Relaxed structures from a DFT study of interstitial H near the interface of Si3N4 on the polar faces of Al0.25Ga0.75N

They can include metastable forms and reference structures, such as a clean host or a free molecule. Learned potentials proposed many of the starting structures, and made any amorphous part.

A periodic cell (Al20Ga55H22N146Si50, charge -1), relaxed in r2SCAN:
293
Lattice="11.4786 0 0 -0.4415 11.4701 0 -0.3003 -0.2072 23.7841" pbc="T T T"
H 7.259 10.327 0.012
N 10.198 1.21 0.469
N 0.042 6.638 0.537
N 9.173 4.416 0.675
N 6.99 1.988 0.773
N 3.831 2.725 0.829
N 0.75 3.53 0.831
N 6.091 5.036 0.762
N 2.124 8.906 0.827
N 10.562 9.688 0.807
N 4.303 11.091 0.772
N 1.635 0.424 0.932
N 3.101 5.814 0.932
N 8.302 7.379 0.909
N 5.242 8.051 0.898
N 7.466 10.431 0.995
Ga 8.742 2.505 1.233
Al 0.405 1.686 1.345
Ga 10.139 7.865 1.321
Al 9.248 10.976 1.3
Ga 6.535 0.286 1.416
Ga 3.357 0.903 1.429
Ga 5.688 3.197 1.387
Ga 2.578 4.106 1.447
Ga 10.951 4.879 1.392
Ga 7.835 5.58 1.438
Al 4.762 6.277 1.439
Ga 1.791 7.057 1.364
Al 0.839 10.196 1.401
Ga 6.986 8.64 1.531
Ga 3.9 9.34 1.484
N 8.789 2.518 3.24
N 9.226 10.941 3.217
N 0.358 1.758 3.259
N 5.66 3.324 3.345
N 10.964 4.849 3.302
N 10.101 7.847 3.279
N 0.86 10.08 3.31
N 6.525 0.21 3.36
N 3.488 0.958 3.374
N 2.574 4.062 3.392
N 7.823 5.551 3.358
N 4.822 6.334 3.359
N 1.735 7.117 3.359
N 6.946 8.618 3.437
N 3.894 9.325 3.407
Ga 1.682 0.449 3.915
Ga 10.097 1.244 3.933
Ga 6.996 2.016 3.923
Ga 9.201 4.289 3.942
Al 3.039 5.833 3.918
Ga 10.545 9.654 3.921
Ga 3.9 2.758 3.979
Ga 0.804 3.52 3.958
Al 6.084 5.06 3.964
Ga -0.034 6.613 3.981
Ga 8.331 7.347 3.967
Al 5.214 8.083 4.003
Al 2.135 8.86 3.988
Ga 7.454 10.439 3.961
Ga 4.342 11.148 4.028
N 6.101 5.042 5.845
N 2.993 5.844 5.838
N 1.691 0.46 5.884
N 10.097 1.225 5.881
N 6.985 1.955 5.888
N 3.89 2.749 5.917
N 0.774 3.542 5.907
N 9.251 4.298 5.886
N -0.031 6.559 5.927
N 8.334 7.361 5.899
N 5.188 8.133 5.877
N 2.163 8.853 5.887
N 10.534 9.653 5.869
N 7.42 10.457 5.908
N 4.368 11.129 5.977
Al 6.547 0.211 6.532
Ga 8.759 2.495 6.503
Ga 5.666 3.255 6.523
Ga 2.566 4.051 6.522
Al 10.983 4.802 6.511
Ga 7.87 5.556 6.486
Ga 4.769 6.324 6.508
Al 1.718 7.096 6.489
Ga 10.113 7.873 6.525
Ga 6.973 8.645 6.498
Al 3.892 9.365 6.523
Ga 0.829 10.144 6.548
Ga 9.208 10.915 6.542
Ga 3.451 0.963 6.562
Ga 0.381 1.738 6.558
N 6.537 0.21 8.433
N 8.755 2.491 8.435
N 10.995 4.787 8.397
N 7.82 5.546 8.412
N 1.723 7.094 8.373
N 6.941 8.624 8.432
N 3.922 9.325 8.409
N 3.418 0.995 8.519
N 0.413 1.697 8.523
N 5.625 3.271 8.471
N 2.607 4.003 8.478
N 4.819 6.319 8.457
N 10.108 7.907 8.458
N 0.846 10.187 8.514
N 9.207 10.91 8.489
Ga 9.203 4.301 9.008
Al 6.09 5.026 9.023
Ga -0.042 6.595 9.03
Ga 8.312 7.358 9.001
Al 5.226 8.088 9.037
Ga 10.081 1.231 9.118
Ga 6.983 1.996 9.095
Al 3.894 2.751 9.102
Ga 0.834 3.516 9.139
Ga 3.018 5.813 9.092
Ga 2.154 8.852 9.117
Ga 7.425 10.397 9.1
Ga 4.309 11.13 9.071
Al 1.713 0.448 9.168
Ga 10.557 9.689 9.192
N 9.199 4.296 10.91
N 6.082 4.987 10.893
N -0.018 6.63 10.944
N 8.342 7.369 10.891
N 5.221 8.082 10.918
N 3.893 2.754 10.997
N 2.959 5.836 11.033
N 4.263 11.044 11.007
N 1.681 0.445 11.084
N 10.063 1.29 11.056
N 7.042 1.983 11.061
N 0.808 3.491 11.132
N 2.184 8.799 11.08
N 7.427 10.394 11.057
N 10.557 9.752 11.194
Ga 7.834 5.587 11.507
Ga 6.468 0.166 11.592
Al 8.794 2.592 11.607
Ga 5.662 3.229 11.62
Ga 10.942 4.863 11.552
Ga 4.781 6.271 11.56
Ga 10.083 7.89 11.601
Ga 7.008 8.562 11.619
Al 3.938 9.258 11.616
Ga 3.466 0.96 11.714
Al 0.347 1.7 11.655
Al 1.663 7.062 11.683
Ga 2.595 4.053 11.781
Ga 9.127 11.018 11.77
Ga 0.939 10.105 11.868
H 0.247 1.494 13.232
H 3.667 1.112 13.284
N 6.099 0.045 13.423
N 8.977 2.981 13.396
N 7.935 5.684 13.355
N 10.787 5.199 13.475
N 4.972 6.12 13.459
N 10.006 7.818 13.461
N 7.028 8.226 13.487
N 1.404 7.144 13.551
N 4.078 8.694 13.56
N 5.572 3.153 13.723
N 2.942 4.266 13.656
N 9.024 0.01 13.803
N 1.591 9.826 13.815
H 6.546 3.425 13.915
H -0.039 4.512 13.876
Si 9.1 4.662 14.013
Si 5.527 7.612 14.048
H 4.273 9.628 13.959
Si -0.223 6.847 14.125
Si 8.476 7.24 14.102
Si 4.545 4.663 14.207
H 0.44 2.648 14.303
Si 2.399 8.331 14.312
H 9.313 10.976 14.356
Si 5.632 1.374 14.459
Si 6.964 11.21 14.485
Si 8.849 1.769 14.571
H 9.274 6.176 14.937
N 0.545 3.379 15.019
Si 2.162 3.905 15.122
Si 0.92 10.596 15.114
N 7.272 1.408 15.156
N 1.544 0.803 15.374
N 10.7 10.631 15.547
N 3.368 2.757 15.716
N 9.094 4.16 15.66
N 8.51 8.056 15.736
N 4.663 0.493 15.775
N 10.115 1.799 15.776
N 5.72 7.666 15.768
N 6.555 10.219 15.787
N 4.71 4.852 15.943
N -0.31 6.88 15.899
Si 10.6 3.43 16.033
N 2.831 8.049 16.01
Si -0.078 0.794 16.131
Si 3.031 1.192 16.142
N 1.951 5.259 16.248
H 8.932 4.929 16.296
Si 7.05 8.652 16.287
Si 9.816 7.634 16.744
Si 4.396 7.942 16.747
Si 4.54 3.365 16.84
N 1.318 10.039 16.762
Si 5.262 10.89 16.779
H 6.432 2.095 16.928
Si 3.444 5.415 17.048
Si 0.504 5.782 16.998
Si -0.332 10.202 17.168
N 4.256 9.589 17.396
N 11.061 4.234 17.454
Si 2.529 9.165 17.458
N 5.703 2.393 17.586
H 6.813 6.073 17.687
N 2.604 1.369 17.794
N 10.345 8.929 17.833
N -0.12 0.323 17.872
N 9.404 6.464 17.931
N 6.863 0.147 18.04
N 4.061 6.717 17.957
N 7.073 8.802 18.014
N 3.498 4.028 18.06
H 2.043 0.633 18.195
H 8.776 2.144 18.445
N 0.62 6.745 18.463
Si 7.935 6.022 18.637
Si 7.377 10.382 18.742
Si 2.672 2.754 18.788
Si 10.06 3.906 18.894
Si 5.93 1.299 19.008
N 9.646 2.22 18.969
N 8.352 4.452 19.186
Si 10.568 6.531 19.218
N 2.111 8.861 19.202
Si 10.37 0.699 19.267
N 8.985 10.689 19.372
Si 10.124 9.315 19.514
Si 6.503 8.151 19.565
Si 4.276 6.298 19.675
N 4.984 -0.038 19.815
N 1.291 3.044 19.815
Si 1.61 7.28 19.805
N 10.919 4.991 19.933
N 3.797 2.331 19.994
N 5.428 4.925 20.025
N 2.573 5.875 20.144
N 7.501 6.886 20.097
N 4.898 7.944 20.131
N 6.398 2.501 20.233
N 9.909 7.784 20.183
N 6.642 9.776 20.182
Si 7.109 4.071 20.284
N 2.145 0.333 20.366
Si 1.722 10.077 20.442
Si 1.119 4.67 20.461
N -0.022 9.901 20.49
Si 3.776 0.765 20.648
Si 4.894 3.392 20.611
Si 4.788 9.756 20.659
Si 1.129 1.614 20.901
N 10.989 0.957 20.994
H -0.378 10.72 20.997
Si 8.696 7.39 21.32
N 0.713 7.383 21.433
H 0.175 8.25 21.391
N 3.143 9.893 21.536
Si 7.265 10.11 21.775
N 8.369 0.299 22.016
N 7.349 4.34 22.03
N 0.772 4.841 22.179
N 9.545 6.043 22.219
N 8.21 8.761 22.181
N 4.074 0.958 22.33
N 4.51 3.666 22.27
N 5.535 10.166 22.268
H 7.567 0.842 22.359
Si 9.809 1.272 22.364
N 1.668 2.311 22.39
N 10.107 3.05 22.376
H 5.475 6.16 22.396
Si -0.163 6.254 22.498
Si 8.957 4.419 22.683
Si 5.767 4.767 22.791
Si 4.051 10.844 22.807
Si 3.423 2.429 22.891
Si 0.37 3.362 22.89
H 1.899 8.677 23.589
H 10.207 9.456 23.567
H 7.946 7.33 23.682
H 4.97 7.903 23.661

A periodic cell (Al20Ga55H22N146Si50, charge -1), relaxed in r2SCAN:
293
Lattice="11.4786 0 0 -0.4415 11.4701 0 -0.3003 -0.2072 23.7841" pbc="T T T"
H 7.284 10.321 0.008
N 10.192 1.203 0.466
N 0.034 6.633 0.537
N 9.167 4.411 0.672
N 6.985 1.984 0.774
N 3.823 2.719 0.825
N 0.742 3.525 0.832
N 6.085 5.03 0.758
N 2.122 8.901 0.83
N 10.56 9.684 0.81
N 4.299 11.082 0.77
N 1.632 0.42 0.937
N 3.097 5.81 0.934
N 8.299 7.376 0.91
N 5.24 8.046 0.898
N 7.466 10.427 0.995
Ga 8.738 2.501 1.232
Al 0.4 1.682 1.345
Ga 10.136 7.861 1.323
Al 9.248 10.974 1.303
Ga 6.532 0.281 1.41
Ga 3.356 0.898 1.428
Ga 5.681 3.193 1.385
Ga 2.574 4.102 1.446
Ga 10.944 4.876 1.392
Ga 7.83 5.576 1.435
Al 4.76 6.273 1.439
Ga 1.786 7.052 1.365
Al 0.837 10.191 1.404
Ga 6.983 8.638 1.532
Ga 3.899 9.334 1.486
N 8.79 2.522 3.241
N 9.229 10.944 3.22
N 0.36 1.761 3.261
N 5.661 3.328 3.345
N 10.964 4.853 3.303
N 10.103 7.849 3.282
N 0.863 10.081 3.314
N 6.527 0.212 3.358
N 3.492 0.96 3.373
N 2.577 4.063 3.394
N 7.824 5.554 3.358
N 4.824 6.335 3.361
N 1.737 7.119 3.362
N 6.947 8.62 3.439
N 3.898 9.326 3.41
Ga 1.687 0.451 3.914
Ga 10.098 1.249 3.933
Ga 6.997 2.019 3.921
Ga 9.201 4.294 3.943
Al 3.043 5.835 3.919
Ga 10.548 9.656 3.922
Ga 3.903 2.759 3.982
Ga 0.806 3.525 3.958
Al 6.087 5.063 3.966
Ga -0.032 6.617 3.985
Ga 8.332 7.35 3.969
Al 5.216 8.085 4.008
Al 2.139 8.862 3.991
Ga 7.456 10.441 3.961
Ga 4.346 11.15 4.027
N 6.11 5.051 5.85
N 3.004 5.853 5.843
N 1.703 0.468 5.883
N 10.103 1.238 5.882
N 6.991 1.965 5.888
N 3.901 2.757 5.923
N 0.781 3.556 5.909
N 9.257 4.312 5.89
N -0.025 6.57 5.933
N 8.34 7.37 5.902
N 5.195 8.138 5.886
N 2.172 8.861 5.891
N 10.542 9.661 5.87
N 7.427 10.464 5.909
N 4.376 11.136 5.975
Al 6.553 0.222 6.529
Ga 0.394 1.748 6.548
Ga 8.764 2.51 6.505
Ga 5.676 3.266 6.534
Ga 2.577 4.059 6.522
Al 10.988 4.813 6.516
Ga 7.877 5.568 6.494
Ga 4.78 6.329 6.519
Al 1.728 7.105 6.491
Ga 10.117 7.884 6.529
Ga 6.981 8.653 6.503
Al 3.901 9.377 6.529
Ga 0.838 10.153 6.547
Ga 9.216 10.926 6.537
Ga 3.464 0.969 6.568
N 6.548 0.227 8.425
N 8.762 2.518 8.438
N 11.002 4.805 8.407
N 7.833 5.568 8.425
N 1.736 7.109 8.377
N 6.952 8.637 8.44
N 3.935 9.345 8.416
N 3.442 1.006 8.528
N 0.437 1.715 8.508
N 5.642 3.292 8.487
N 2.626 4.016 8.479
N 4.838 6.326 8.473
N 10.112 7.925 8.466
N 0.857 10.201 8.513
N 9.222 10.929 8.48
Ga 9.207 4.325 9.022
Ga -0.032 6.619 9.026
Ga 8.32 7.375 9.019
Al 5.232 8.102 9.038
Ga 10.102 1.256 9.089
Ga 6.991 2.001 9.106
Al 3.913 2.764 9.111
Ga 0.853 3.531 9.127
Al 6.116 5.039 9.055
Ga 3.031 5.826 9.094
Ga 2.167 8.871 9.119
Ga 7.436 10.422 9.089
Ga 4.337 11.146 9.101
Al 1.732 0.464 9.163
Ga 10.567 9.71 9.193
N 9.205 4.337 10.938
N 6.139 5.003 10.944
N -0.011 6.665 10.944
N 8.348 7.398 10.923
N 5.22 8.094 10.921
N 10.095 1.338 11.009
N 3.92 2.772 11.005
N 2.974 5.855 11.036
N 7.45 10.417 11.03
N 4.305 11.06 11.042
N 1.7 0.465 11.075
N 7.059 1.985 11.065
N 0.834 3.519 11.119
N 2.196 8.821 11.082
N 10.568 9.777 11.199
Ga 10.975 4.886 11.521
Al 0.369 1.726 11.633
Al 8.803 2.598 11.568
Ga 7.867 5.636 11.584
Ga 4.797 6.277 11.564
Ga 10.099 7.929 11.605
Ga 6.989 8.618 11.582
Al 3.947 9.279 11.63
Ga 6.517 0.162 11.69
Ga 3.489 0.97 11.727
Ga 5.689 3.224 11.655
Al 1.677 7.085 11.675
Ga 9.136 11.079 11.749
Ga 2.621 4.066 11.783
Ga 0.953 10.135 11.865
H 0.258 1.544 13.209
H 3.654 1.077 13.287
N 8.943 2.987 13.367
N 10.795 5.227 13.442
N 6.282 -0.006 13.519
N 8.077 5.788 13.495
N 5.013 6.094 13.455
N 1.389 7.165 13.543
N 9.983 7.84 13.498
N 6.964 8.267 13.456
N 9.106 0.111 13.647
N 4.066 8.687 13.572
N 5.6 3.131 13.744
N 2.967 4.279 13.653
N 1.593 9.842 13.811
H -0.013 4.561 13.865
Si 9.152 4.591 13.93
H 6.57 3.401 13.953
Si 8.383 7.432 14.01
H 4.307 9.608 13.984
Si -0.221 6.863 14.112
Si 5.482 7.6 14.064
Si 4.573 4.638 14.219
H 9.431 11.126 14.175
H 0.451 2.678 14.275
Si 2.385 8.351 14.315
Si 5.748 1.289 14.498
Si 8.872 1.742 14.525
Si 7.196 11.143 14.773
N 0.558 3.424 14.976
Si 2.176 3.915 15.11
Si 0.922 10.614 15.109
N 7.338 1.433 15.249
N 1.533 0.819 15.367
N 10.703 10.646 15.497
N 9.218 4.343 15.595
N 10.13 1.862 15.731
N 3.352 2.761 15.718
N 8.423 7.878 15.716
N 6.26 10.042 15.727
N 4.639 0.481 15.776
N 5.654 7.554 15.786
H 8.327 10.923 15.787
N -0.402 6.808 15.866
Si 10.63 3.473 16.008
N 4.705 4.834 15.956
N 2.776 8.039 16.006
Si -0.103 0.804 16.105
Si 3.023 1.197 16.13
H 9.057 5.131 16.207
N 1.941 5.265 16.245
Si 6.956 8.571 16.296
Si 9.771 7.599 16.741
Si 4.533 3.342 16.842
Si 4.333 7.911 16.755
N 1.275 10.029 16.762
Si 5.153 10.81 16.764
H 6.425 2.069 16.921
Si 0.488 5.764 16.997
Si 3.431 5.384 17.057
Si -0.388 10.198 17.121
N 11.071 4.216 17.461
Si 2.464 9.137 17.472
N 4.177 9.537 17.453
N 5.695 2.368 17.583
H 6.782 6.04 17.698
N -0.17 0.311 17.838
N 2.59 1.351 17.788
N 10.285 8.92 17.786
N 9.375 6.437 17.932
N 6.808 0.08 18.003
N 4.014 6.693 17.967
N 7.071 8.743 18.011
N 3.483 4.001 18.064
H 2.029 0.608 18.176
H 8.783 2.132 18.38
N 0.589 6.744 18.444
Si 7.907 5.992 18.644
Si 7.348 10.347 18.708
Si 2.648 2.731 18.789
Si 10.047 3.885 18.89
Si 5.918 1.257 18.985
N 9.621 2.203 18.955
Si 10.338 0.681 19.247
N 8.337 4.426 19.187
Si 10.544 6.512 19.212
N 2.063 8.835 19.212
N 8.953 10.669 19.354
Si 10.092 9.301 19.486
Si 6.482 8.119 19.572
Si 4.249 6.272 19.678
N 4.961 -0.055 19.811
N 1.262 3.025 19.81
Si 1.578 7.259 19.806
N 10.902 4.978 19.928
N 3.758 2.317 20.01
N 5.407 4.901 20.021
N 2.538 5.852 20.143
N 7.481 6.857 20.106
N 4.876 7.916 20.134
N 6.375 2.468 20.22
N 9.885 7.772 20.162
N 6.619 9.753 20.164
Si 7.093 4.034 20.28
N 2.12 0.314 20.366
Si 1.689 10.06 20.443
Si 1.099 4.65 20.461
N -0.058 9.89 20.466
Si 3.752 0.746 20.647
Si 4.875 3.366 20.605
Si 4.764 9.738 20.647
Si 1.104 1.598 20.895
N 10.961 0.943 20.98
H -0.419 10.71 20.969
Si 8.68 7.376 21.314
N 0.682 7.37 21.426
H 0.14 8.234 21.379
N 3.119 9.876 21.532
Si 7.244 10.095 21.757
N 8.35 0.283 22.012
N 7.337 4.312 22.025
N 0.752 4.828 22.179
N 9.53 6.033 22.217
N 8.193 8.75 22.171
N 4.053 0.94 22.33
N 4.501 3.646 22.268
N 5.517 10.148 22.256
H 7.548 0.827 22.351
Si 9.792 1.258 22.355
N 1.648 2.296 22.387
N 10.092 3.037 22.374
H 5.468 6.143 22.388
Si -0.18 6.242 22.499
Si 8.944 4.406 22.679
Si 5.757 4.75 22.785
Si 4.036 10.827 22.802
Si 3.408 2.415 22.886
Si 0.354 3.349 22.891
H 1.897 8.675 23.592
H 10.209 9.454 23.569
H 7.944 7.329 23.683
H 4.97 7.901 23.661

A periodic cell (Al20Ga55H22N146Si50, charge -1), relaxed in r2SCAN:
293
Lattice="11.4786 0 0 -0.4415 11.4701 0 -0.3003 -0.2072 23.7841" pbc="T T T"
H 7.261 10.326 0.021
N 10.199 1.211 0.484
N 0.044 6.635 0.542
N 9.173 4.412 0.684
N 6.993 1.985 0.787
N 3.835 2.723 0.835
N 0.752 3.529 0.84
N 6.094 5.035 0.767
N 2.125 8.904 0.835
N 10.562 9.687 0.814
N 4.305 11.086 0.78
N 1.636 0.423 0.948
N 8.303 7.376 0.916
N 5.243 8.048 0.907
N 3.103 5.811 0.95
N 7.466 10.429 1.004
Ga 8.747 2.503 1.239
Ga 10.141 7.861 1.321
Al 9.249 10.976 1.304
Ga 6.535 0.283 1.423
Ga 3.361 0.901 1.43
Al 0.404 1.686 1.352
Ga 5.69 3.197 1.39
Ga 10.952 4.879 1.394
Ga 7.837 5.577 1.442
Al 4.766 6.274 1.445
Ga 1.789 7.054 1.368
Al 0.838 10.193 1.405
Ga 2.578 4.101 1.452
Ga 6.987 8.638 1.536
Ga 3.9 9.336 1.489
N 9.225 10.939 3.226
N 0.356 1.758 3.27
N 8.788 2.517 3.252
N 10.962 4.848 3.309
N 10.1 7.845 3.286
N 0.858 10.077 3.318
N 6.525 0.208 3.371
N 3.489 0.957 3.38
N 5.66 3.324 3.353
N 2.574 4.058 3.402
N 7.823 5.55 3.367
N 4.824 6.332 3.369
N 1.733 7.115 3.368
N 6.945 8.616 3.446
N 3.894 9.322 3.416
Ga 1.682 0.447 3.914
Ga 10.095 1.242 3.938
Ga 6.995 2.016 3.928
Ga 9.2 4.288 3.948
Al 3.04 5.831 3.918
Ga 10.543 9.651 3.924
Ga 3.901 2.756 3.983
Ga 0.802 3.521 3.962
Al 6.085 5.058 3.97
Ga -0.036 6.611 3.987
Ga 8.33 7.345 3.972
Al 5.213 8.081 4.01
Al 2.133 8.857 3.992
Ga 7.454 10.436 3.966
Ga 4.341 11.145 4.031
N 2.994 5.843 5.845
N 1.688 0.458 5.888
N 10.092 1.224 5.89
N 6.982 1.956 5.899
N 3.89 2.748 5.926
N 0.77 3.542 5.917
N 9.248 4.298 5.898
N 6.101 5.041 5.855
N -0.036 6.557 5.938
N 8.33 7.359 5.908
N 5.186 8.129 5.889
N 2.159 8.851 5.894
N 10.53 9.65 5.876
N 7.418 10.454 5.918
N 4.364 11.127 5.982
Al 6.542 0.211 6.532
Ga 8.756 2.495 6.511
Ga 5.664 3.257 6.533
Ga 2.565 4.05 6.521
Al 10.978 4.8 6.52
Ga 7.868 5.556 6.495
Ga 4.768 6.319 6.517
Al 1.716 7.093 6.49
Ga 10.108 7.872 6.531
Ga 6.971 8.642 6.505
Al 3.887 9.364 6.523
Ga 0.824 10.143 6.55
Ga 9.206 10.913 6.545
Ga 3.448 0.962 6.563
Ga 0.379 1.735 6.556
N 6.529 0.21 8.434
N 8.75 2.493 8.449
N 10.985 4.784 8.413
N 7.818 5.548 8.428
N 1.72 7.091 8.378
N 6.937 8.622 8.447
N 3.913 9.325 8.411
N 3.414 0.996 8.524
N 0.409 1.694 8.524
N 5.623 3.279 8.489
N 2.606 4.002 8.48
N 4.82 6.312 8.473
N 10.098 7.906 8.469
N 0.835 10.185 8.52
N 9.205 10.907 8.495
Ga 9.19 4.303 9.025
Ga -0.047 6.598 9.028
Ga 8.307 7.354 9.018
Al 5.213 8.087 9.033
Ga 10.08 1.228 9.116
Ga 6.973 1.992 9.095
Al 3.891 2.751 9.107
Ga 0.837 3.51 9.132
Al 6.098 5.028 9.052
Ga 3.013 5.81 9.094
Ga 2.144 8.853 9.116
Ga 7.42 10.403 9.094
Ga 4.302 11.129 9.072
Al 1.708 0.446 9.169
Ga 10.549 9.684 9.204
N 9.18 4.298 10.94
N 6.114 4.994 10.941
N -0.027 6.632 10.944
N 8.332 7.372 10.92
N 5.196 8.082 10.915
N 3.894 2.756 11.003
N 2.955 5.835 11.038
N 4.254 11.043 11.009
N 1.671 0.443 11.085
N 10.059 1.286 11.057
N 7.029 1.973 11.06
N 0.815 3.484 11.123
N 2.166 8.802 11.077
N 7.42 10.404 11.052
N 10.541 9.74 11.219
Ga 10.955 4.851 11.514
Ga 6.455 0.162 11.602
Al 8.775 2.569 11.585
Ga 5.66 3.221 11.638
Ga 7.851 5.61 11.583
Ga 4.773 6.268 11.564
Ga 10.086 7.88 11.627
Ga 6.972 8.584 11.571
Al 3.913 9.262 11.613
Ga 3.457 0.959 11.718
Al 0.345 1.699 11.655
Al 1.657 7.066 11.678
Ga 2.598 4.051 11.794
Ga 9.119 11.018 11.783
Ga 0.926 10.109 11.88
H 0.232 1.51 13.233
H 3.657 1.101 13.286
N 6.099 0.023 13.434
N 8.92 2.934 13.388
N 10.782 5.155 13.42
N 6.958 8.266 13.447
N 8.046 5.744 13.486
N 4.989 6.114 13.458
N 1.381 7.149 13.54
N 9.975 7.753 13.507
N 4.026 8.702 13.556
N 5.584 3.14 13.729
N 2.959 4.263 13.665
N 9.022 -0.002 13.809
N 1.53 9.846 13.811
H 6.559 3.396 13.931
H -0.036 4.488 13.851
Si 9.131 4.554 13.935
Si 8.368 7.386 14.032
H 4.232 9.633 13.957
Si -0.215 6.774 14.129
Si 5.461 7.627 14.051
Si 4.562 4.656 14.223
H 0.447 2.661 14.322
Si 2.34 8.355 14.322
H 9.345 11.003 14.384
Si 5.632 1.351 14.477
Si 6.962 11.175 14.5
Si 8.846 1.721 14.58
N 0.556 3.406 15.021
Si 2.185 3.894 15.137
Si 0.859 10.657 15.096
N 7.272 1.379 15.171
N 1.55 0.846 15.39
N 10.631 10.806 15.49
N 9.179 4.346 15.609
N 3.402 2.745 15.719
N 8.408 7.772 15.728
H 10.633 8.723 15.744
N 4.675 0.472 15.781
N 10.087 1.884 15.782
N -0.382 6.554 15.837
N 5.638 7.679 15.758
N 6.588 10.164 15.797
Si 10.599 3.498 16.035
N 4.742 4.84 15.952
N 2.765 8.067 16.012
Si -0.083 0.886 16.178
Si 3.045 1.187 16.158
H 9.075 5.189 16.165
N 1.989 5.227 16.275
Si 7.028 8.557 16.303
Si 9.951 7.716 16.625
N 1.216 10.037 16.722
Si 4.571 3.35 16.848
Si 4.329 7.957 16.756
Si 5.272 10.859 16.79
H 6.45 2.059 16.928
Si 0.513 5.691 17.015
Si 3.475 5.392 17.068
Si -0.468 10.162 17.07
Si 2.445 9.199 17.438
N 4.199 9.603 17.389
N 11.086 4.167 17.501
N 5.728 2.369 17.585
H 6.834 6.081 17.677
N 2.606 1.36 17.806
N -0.173 0.323 17.858
N 9.445 6.503 17.886
N 10.29 8.958 17.927
N 6.866 0.12 18.041
N 4.054 6.717 17.958
N 7.059 8.779 18.015
N 3.537 4.006 18.073
H 1.999 0.643 18.179
N 0.635 6.744 18.425
H 8.752 2.163 18.513
Si 7.988 6.051 18.592
Si 7.386 10.362 18.749
Si 2.687 2.745 18.805
Si 10.062 3.905 18.924
Si 5.947 1.29 19.017
N 9.626 2.226 19.03
N 8.365 4.474 19.172
Si 10.57 6.556 19.18
N 2.071 8.878 19.195
Si 10.357 0.7 19.277
N 8.968 10.702 19.428
Si 6.506 8.128 19.574
Si 10.126 9.334 19.583
Si 4.272 6.297 19.68
N 5 -0.04 19.827
N 1.307 3.046 19.828
Si 1.605 7.279 19.787
N 10.933 5.017 19.931
N 3.811 2.322 20.009
N 5.428 4.93 20.033
N 2.572 5.874 20.137
N 7.521 6.875 20.085
N 4.896 7.936 20.137
N 6.415 2.515 20.224
N 9.934 7.777 20.212
N 6.643 9.757 20.186
Si 7.114 4.103 20.27
N 2.148 0.335 20.37
Si 1.121 4.676 20.463
Si 1.709 10.08 20.46
Si 4.91 3.387 20.615
N -0.026 9.903 20.585
Si 3.782 0.755 20.656
Si 4.794 9.749 20.663
Si 1.134 1.615 20.908
N 10.995 0.962 21.008
H -0.364 10.735 21.079
Si 8.707 7.375 21.32
N 0.736 7.377 21.439
H 0.202 8.249 21.41
N 3.148 9.893 21.537
Si 7.273 10.096 21.776
N 8.373 0.287 22.041
N 7.353 4.349 22.029
N 0.779 4.835 22.185
N 9.551 6.033 22.232
N 8.21 8.744 22.188
N 4.077 0.952 22.34
N 4.521 3.659 22.276
N 5.541 10.156 22.276
H 7.576 0.819 22.411
Si 9.813 1.27 22.366
N 1.673 2.307 22.402
N 10.109 3.049 22.389
H 5.47 6.161 22.407
Si -0.157 6.251 22.49
Si 8.959 4.417 22.688
Si 5.773 4.768 22.792
Si 4.057 10.837 22.81
Si 3.428 2.426 22.893
Si 0.374 3.36 22.896
H 1.898 8.673 23.597
H 10.209 9.454 23.573
H 7.947 7.331 23.688
H 4.973 7.9 23.67
